Relaxed structures from a DFT study of the gas-phase ligand exchange Ru(C2H5)Cp(CO)2 + AlCl3 → Ru(C2H5)Cl(CO)2 + AlCpCl2

They can include metastable forms and fragments. Learned potentials proposed many of the starting structures.

A free molecule (9 C, 10 H, 2 O and 1 Ru atoms, singlet), relaxed in ωB97X-D3(BJ):
22
pbc="F F F"
Ru -0.435 0.589 -0.086
C 1.693 0.578 0.035
H 2.119 1.555 -0.244
H 1.941 0.435 1.1
C 2.355 -0.51 -0.809
H 1.989 -1.518 -0.555
H 2.168 -0.363 -1.885
H 3.452 -0.518 -0.668
C -0.404 -1.37 1.044
H 0.531 -1.818 1.378
C -1.179 -0.431 1.778
H -0.974 -0.079 2.787
C -2.32 -0.079 0.97
H -3.118 0.605 1.254
C -2.221 -0.782 -0.256
H -2.931 -0.733 -1.081
C -1.02 -1.576 -0.222
H -0.674 -2.253 -1.002
C -0.226 1.083 -1.869
O -0.099 1.367 -2.973
C -0.348 2.366 0.469
O -0.298 3.452 0.834

A free molecule (4 C, 1 Cl, 5 H, 2 O and 1 Ru atoms, singlet), relaxed in ωB97X-D3(BJ):
13
pbc="F F F"
Ru -0.139 -0.386 0.929
C -0.083 0.71 -0.763
H -0.612 0.342 -1.65
H -0.348 1.753 -0.549
C 1.401 0.421 -0.733
H 1.691 -0.261 0.146
H 2.019 1.307 -0.531
H 1.769 -0.138 -1.604
C -1.908 -0.21 1.436
O -3.007 -0.048 1.697
C -0.561 -1.915 -0.066
O -0.825 -2.845 -0.679
Cl 0.603 1.271 2.367

The reactants' complex (1 Al, 9 C, 3 Cl, 10 H, 2 O and 1 Ru atoms, singlet), relaxed in ωB97X-D3(BJ):
26
pbc="F F F"
Ru -0.927 0.334 -0.407
C 1.203 0.214 -0.107
H 1.24 0.63 0.924
H 1.359 -0.882 -0.153
C 2.119 0.968 -1.075
H 2.02 0.557 -2.09
H 1.851 2.034 -1.111
H 3.189 0.917 -0.817
C -1.222 -1.599 0.717
H -0.396 -2.252 0.997
C -1.707 -0.507 1.504
H -1.351 -0.231 2.495
C -2.796 0.087 0.78
H -3.396 0.934 1.113
C -2.952 -0.606 -0.45
H -3.703 -0.401 -1.212
C -1.967 -1.658 -0.486
H -1.835 -2.387 -1.285
C -0.667 0.531 -2.259
O -0.569 0.619 -3.395
C -0.788 2.183 -0.12
O -0.736 3.308 0.078
Al 2.777 -0.567 1.353
Cl 3.735 1.167 2.057
Cl 1.577 -1.547 2.795
Cl 3.942 -1.844 0.155

An intermediate (1 Al, 9 C, 3 Cl, 10 H, 2 O and 1 Ru atoms, singlet), relaxed in ωB97X-D3(BJ):
26
pbc="F F F"
Ru -0.037 -0.619 -0.168
C -1.387 -2.219 -0.113
H -1.011 -2.897 0.67
H -2.326 -1.786 0.268
C -1.653 -3.007 -1.391
H -0.733 -3.44 -1.816
H -2.342 -3.847 -1.194
H -2.121 -2.389 -2.174
C 0.66 3.158 0.848
H 0.198 4.021 1.332
C 0.668 2.894 -0.496
H 0.205 3.502 -1.275
C 1.382 1.656 -0.724
H 1.68 1.273 -1.7
C 1.786 1.145 0.504
H 2.51 0.347 0.668
C 1.295 2.045 1.565
H 1.935 2.24 2.437
C 1.266 -1.797 -0.749
O 2.065 -2.537 -1.095
C -0.53 -0.233 -1.91
O -0.846 0.019 -2.978
Al -0.248 1.023 2.31
Cl 0.362 -1.091 2.271
Cl -1 1.657 4.162
Cl -1.78 0.883 0.75
